Relaxed structures: P63/mmc Ti(0001) on P63/mcm Ti5Si3(10-10)

10 cells of Ti(0001) on 2 of Ti5Si3(10-10), with [1-100] along [0001]; the film is strained by +1.6% and +0.6% in the plane and −0.6% along its normal. The learned potential PET-MAD placed the film on the substrate, for up to three pairs of terminations. DFT then relaxed up to 6 Å on each side of the interface, with the rest of the substrate held and the rest of the film rigid, and the same atoms of each slab alone.

The interface (Si24Ti90), relaxed in r2SCAN+rVV10:
114
Lattice="5.1035 0 0 0 14.8799 0 0 0 35.84" pbc="T T F"
Si 1.276 2.251 6.681
Si 3.826 5.204 6.679
Si 1.276 9.691 6.681
Si 3.826 12.644 6.679
Ti 0 0.006 7.049
Ti 0 7.446 7.049
Ti 2.55 0.009 7.051
Ti 2.55 7.449 7.051
Ti 3.833 2.777 7.538
Ti 1.278 4.681 7.522
Ti 3.833 10.217 7.538
Ti 1.278 12.121 7.522
Si 3.83 0.818 9.183
Ti 1.277 1.898 9.218
Ti 3.825 5.544 9.218
Si 1.274 6.625 9.181
Si 3.83 8.258 9.183
Ti 1.277 9.338 9.218
Ti 3.825 12.984 9.218
Si 1.274 14.065 9.181
Ti 3.826 2.793 10.798
Ti 1.274 4.647 10.795
Ti 3.826 10.233 10.798
Ti 1.274 12.087 10.795
Ti 0.001 0 11.326
Ti 2.552 0.001 11.324
Ti 0.001 7.44 11.326
Ti 2.552 7.441 11.324
Si 1.276 2.261 11.706
Si 3.828 5.179 11.706
Si 1.276 9.701 11.706
Si 3.828 12.619 11.706
Si 3.828 1.459 13.096
Si 1.276 5.981 13.096
Si 3.828 8.899 13.096
Si 1.276 13.421 13.096
Ti 0.024 3.712 13.484
Ti 2.575 3.729 13.484
Ti 2.526 11.15 13.482
Ti 5.078 11.17 13.482
Ti 1.282 0.929 14.012
Ti 3.834 6.51 14.012
Ti 1.269 8.37 14.013
Ti 3.821 13.95 14.013
Ti 3.878 1.841 15.61
Si 1.339 2.908 15.62
Si 3.892 4.531 15.62
Ti 1.327 5.598 15.61
Ti 3.775 9.273 15.609
Si 1.21 10.351 15.619
Si 3.762 11.968 15.619
Ti 1.224 13.046 15.609
Ti 1.363 0.975 17.31
Ti 3.917 6.463 17.312
Ti 1.167 8.426 17.316
Ti 3.718 13.891 17.317
Ti 2.684 3.635 17.726
Ti 0.132 3.803 17.727
Ti 4.973 11.076 17.728
Ti 2.422 11.242 17.727
Si 4.023 1.445 18.121
Si 1.472 5.993 18.121
Si 3.607 8.891 18.115
Si 1.055 13.427 18.114
Ti 5.08 14.877 20.05
Ti 2.421 1.514 20.097
Ti 4.973 5.915 20.096
Ti 2.531 7.436 20.05
Ti 0.079 8.934 20.107
Ti 2.63 13.375 20.107
Ti 5.005 2.879 20.214
Ti 2.452 4.554 20.213
Ti 2.602 10.35 20.21
Ti 0.05 11.962 20.211
Ti 3.379 0.033 22.338
Ti 0.828 7.397 22.337
Ti 0.81 1.469 22.402
Ti 3.314 2.952 22.396
Ti 0.763 4.479 22.397
Ti 3.362 5.96 22.402
Ti 3.389 8.887 22.384
Ti 0.806 10.389 22.398
Ti 3.358 11.921 22.398
Ti 0.837 13.424 22.384
Ti 2.534 1.483 24.676
Ti 5.086 2.971 24.676
Ti 2.534 4.459 24.676
Ti 5.086 5.947 24.676
Ti 2.534 7.435 24.676
Ti 5.086 8.923 24.676
Ti 2.534 10.411 24.676
Ti 5.086 11.899 24.676
Ti 2.534 13.387 24.676
Ti 5.086 14.875 24.676
Ti 0.807 1.479 27.018
Ti 3.359 2.967 27.018
Ti 0.807 4.455 27.018
Ti 3.359 5.943 27.018
Ti 0.807 7.431 27.018
Ti 3.359 8.919 27.018
Ti 0.807 10.407 27.018
Ti 3.359 11.895 27.018
Ti 0.807 13.383 27.018
Ti 3.359 14.871 27.018
Ti 2.522 1.478 29.175
Ti 5.073 2.966 29.175
Ti 2.522 4.454 29.175
Ti 5.073 5.942 29.175
Ti 2.522 7.43 29.175
Ti 5.073 8.918 29.175
Ti 2.522 10.406 29.175
Ti 5.073 11.894 29.175
Ti 2.522 13.382 29.175
Ti 5.073 14.87 29.175

The strained slab of P63/mmc Ti(0001) alone (Ti50), relaxed in r2SCAN+rVV10:
50
Lattice="5.1035 0 0 0 14.8799 0 0 0 22.4" pbc="T T F"
Ti 2.526 1.477 6.73
Ti 5.076 2.965 6.725
Ti 2.525 4.455 6.726
Ti 5.075 5.94 6.727
Ti 2.525 7.428 6.727
Ti 5.075 8.918 6.727
Ti 2.525 10.406 6.727
Ti 5.073 11.893 6.725
Ti 2.528 13.381 6.728
Ti 5.074 14.869 6.724
Ti 0.804 1.477 8.862
Ti 3.358 2.968 8.863
Ti 0.807 4.452 8.862
Ti 3.357 5.942 8.864
Ti 0.805 7.429 8.862
Ti 3.356 8.918 8.862
Ti 0.806 10.406 8.862
Ti 3.358 11.892 8.865
Ti 0.806 13.382 8.86
Ti 3.359 14.869 8.865
Ti 2.532 1.479 11.202
Ti 5.084 2.967 11.202
Ti 2.532 4.455 11.202
Ti 5.084 5.943 11.202
Ti 2.532 7.431 11.202
Ti 5.084 8.918 11.202
Ti 2.532 10.406 11.202
Ti 5.084 11.894 11.202
Ti 2.532 13.382 11.202
Ti 5.084 14.87 11.202
Ti 0.806 1.475 13.544
Ti 3.357 2.963 13.544
Ti 0.806 4.451 13.544
Ti 3.357 5.939 13.544
Ti 0.806 7.427 13.544
Ti 3.357 8.915 13.544
Ti 0.806 10.403 13.544
Ti 3.357 11.89 13.544
Ti 0.806 13.379 13.544
Ti 3.357 14.867 13.544
Ti 2.52 1.473 15.701
Ti 5.071 2.961 15.701
Ti 2.52 4.449 15.701
Ti 5.071 5.937 15.701
Ti 2.52 7.425 15.701
Ti 5.071 8.913 15.701
Ti 2.52 10.401 15.701
Ti 5.071 11.889 15.701
Ti 2.52 13.377 15.701
Ti 5.071 14.865 15.701

The interface (Si24Ti90), relaxed in r2SCAN+rVV10:
114
Lattice="5.1035 0 0 0 14.8799 0 0 0 35.84" pbc="T T F"
Ti 1.276 1.011 6.874
Ti 3.826 6.434 6.874
Ti 1.276 8.451 6.874
Ti 3.826 13.874 6.874
Ti 0.002 3.72 7.302
Ti 2.549 3.722 7.3
Ti 0.002 11.16 7.302
Ti 2.549 11.162 7.3
Si 3.829 1.453 7.519
Si 1.275 5.988 7.523
Si 3.829 8.893 7.519
Si 1.275 13.428 7.523
Si 1.278 2.285 9.065
Si 3.829 5.155 9.063
Si 1.278 9.725 9.065
Si 3.829 12.595 9.063
Ti 0 0.001 9.362
Ti 2.552 0 9.36
Ti 0 7.441 9.362
Ti 2.552 7.44 9.36
Ti 3.828 2.781 9.946
Ti 1.276 4.658 9.946
Ti 3.828 10.221 9.946
Ti 1.276 12.098 9.946
Si 3.828 0.802 11.532
Ti 1.276 1.86 11.532
Ti 3.828 5.58 11.532
Si 1.276 6.638 11.532
Si 3.828 8.242 11.532
Ti 1.276 9.3 11.532
Ti 3.828 13.02 11.532
Si 1.276 14.078 11.532
Ti 3.856 2.799 13.131
Ti 1.301 4.641 13.131
Ti 3.797 10.237 13.134
Ti 1.243 12.083 13.134
Ti 2.55 -0.001 13.66
Ti 2.554 7.445 13.668
Ti 5.101 7.441 13.662
Ti 0.002 14.876 13.669
Si 1.313 2.264 14.079
Si 3.86 5.176 14.08
Si 1.231 9.696 14.063
Si 3.779 12.624 14.062
Si 3.835 1.458 15.392
Si 1.287 5.983 15.392
Si 3.837 8.899 15.425
Si 1.289 13.421 15.422
Ti 2.505 11.121 15.832
Ti 5.057 11.199 15.825
Ti 0.046 3.695 15.897
Ti 2.598 3.744 15.905
Ti 1.301 0.917 16.372
Ti 3.854 6.523 16.373
Ti 1.277 8.363 16.385
Ti 3.831 13.958 16.38
Ti 3.918 1.849 17.839
Ti 1.377 5.589 17.837
Ti 3.693 9.24 17.93
Ti 1.149 13.087 17.927
Si 1.159 10.413 17.977
Si 3.728 11.917 17.974
Si 1.41 2.807 18.099
Si 3.976 4.626 18.092
Ti 0.191 0.356 19.808
Ti 2.714 7.115 19.83
Ti 0.571 8.803 19.884
Ti 3.144 13.549 19.865
Ti 2.514 4.311 20.145
Ti 2.662 10.687 20.085
Ti 0.114 11.662 20.095
Ti 2.685 1.444 20.197
Ti 5.066 3.151 20.154
Ti 0.113 6.019 20.172
Ti 3.652 8.861 21.992
Ti 1.118 13.497 21.985
Ti 0.934 1.515 22.282
Ti 3.494 5.944 22.279
Ti 1.074 7.519 22.289
Ti 3.645 14.804 22.289
Ti 3.501 2.979 22.389
Ti 0.951 4.496 22.382
Ti 0.962 10.384 22.366
Ti 3.506 11.952 22.365
Ti 0.156 0.011 24.567
Ti 2.708 1.499 24.567
Ti 0.156 2.987 24.567
Ti 2.708 4.475 24.567
Ti 0.156 5.963 24.567
Ti 2.708 7.451 24.567
Ti 0.156 8.939 24.567
Ti 2.708 10.427 24.567
Ti 0.156 11.915 24.567
Ti 2.708 13.403 24.567
Ti 3.533 0.007 26.909
Ti 0.981 1.495 26.909
Ti 3.533 2.983 26.909
Ti 0.981 4.471 26.909
Ti 3.533 5.959 26.909
Ti 0.981 7.447 26.909
Ti 3.533 8.935 26.909
Ti 0.981 10.423 26.909
Ti 3.533 11.911 26.909
Ti 0.981 13.399 26.909
Ti 0.144 0.006 29.066
Ti 2.695 1.494 29.066
Ti 0.144 2.982 29.066
Ti 2.695 4.47 29.066
Ti 0.144 5.958 29.066
Ti 2.695 7.446 29.066
Ti 0.144 8.934 29.066
Ti 2.695 10.422 29.066
Ti 0.144 11.91 29.066
Ti 2.695 13.398 29.066
